Relaxed crystal structures

Ho2ReB6 (Pbam), relaxed in r2SCAN:
{"group": "Pbam", "cell": {"a": 9.131, "b": 11.498, "c": 3.66}, "sites": [["Ho", "4g", 0.0574, 0.1303, 0], ["Ho", "4g", 0.1764, 0.414, 0], ["Re", "4g", 0.1383, 0.6792, 0], ["B", "4h", 0.0179, 0.2882, 0.5], ["B", "4h", 0.0531, 0.5671, 0.5], ["B", "4h", 0.1, 0.972, 0.5], ["B", "4h", 0.1306, 0.8145, 0.5], ["B", "4h", 0.2084, 0.2349, 0.5], ["B", "4h", 0.249, 0.5815, 0.5]]}

HoReB4 (Pbam), relaxed in r2SCAN:
{"group": "Pbam", "cell": {"a": 5.943, "b": 11.494, "c": 3.597}, "sites": [["Ho", "4g", 0.1264, 0.1501, 0], ["Re", "4g", 0.133, 0.4129, 0], ["B", "4h", 0.2876, 0.3153, 0.5], ["B", "4h", 0.3634, 0.4687, 0.5], ["B", "4h", 0.386, 0.0475, 0.5], ["B", "4h", 0.4773, 0.1923, 0.5]]}

HoB4 (P4/mbm), relaxed in r2SCAN:
{"group": "P4/mbm", "cell": {"a": 7.07, "c": 3.997}, "sites": [["Ho", "4g", 0.3179, 0.8179, 0], ["B", "4e", 0, 0, 0.2029], ["B", "4h", 0.0872, 0.5872, 0.5], ["B", "8j", 0.1761, 0.0386, 0.5]]}

ReB4 (P63/mmc), relaxed in r2SCAN:
{"group": "P6_3/mmc", "cell": {"a": 2.928, "c": 10.785}, "sites": [["Re", "2c", "1/3", "2/3", 0.25], ["B", "4f", "1/3", "2/3", 0.4581], ["B", "4f", "1/3", "2/3", 0.6154]]}

Re3B (Cmcm), relaxed in r2SCAN:
{"group": "Cmcm", "cell": {"a": 2.899, "b": 9.34, "c": 7.275}, "sites": [["Re", "8f", 0, 0.1336, 0.0646], ["Re", "4c", 0, 0.4246, 0.25], ["B", "4c", 0, 0.7461, 0.25]]}

Re3B (C2/m), no spin, relaxed in r2SCAN:
{"group": "C2/m", "cell": {"a": 9.411, "b": 2.856, "c": 7.36, "beta": 93.61}, "sites": [["Re", "4i", 0.1389, 0, 0.0755], ["Re", "4i", 0.1262, 0, 0.4424], ["Re", "4i", 0.4252, 0, 0.2387], ["B", "4i", 0.7458, 0, 0.2698]]}

ReB3 (P-3m1), relaxed in r2SCAN:
{"group": "P-3m1", "cell": {"a": 2.918, "c": 9.116}, "sites": [["Re", "2d", "1/3", "2/3", 0.2033], ["B", "2d", "1/3", "2/3", 0.9602], ["B", "2d", "1/3", "2/3", 0.45], ["B", "2d", "1/3", "2/3", 0.6363]]}

ReB3 (R-3m), relaxed in r2SCAN:
{"group": "R-3m", "cell": {"a": 5.166, "c": 9.408}, "sites": [["Re", "6c", 0, 0, 0.1848], ["B", "18f", 0.3289, 0, 0]]}
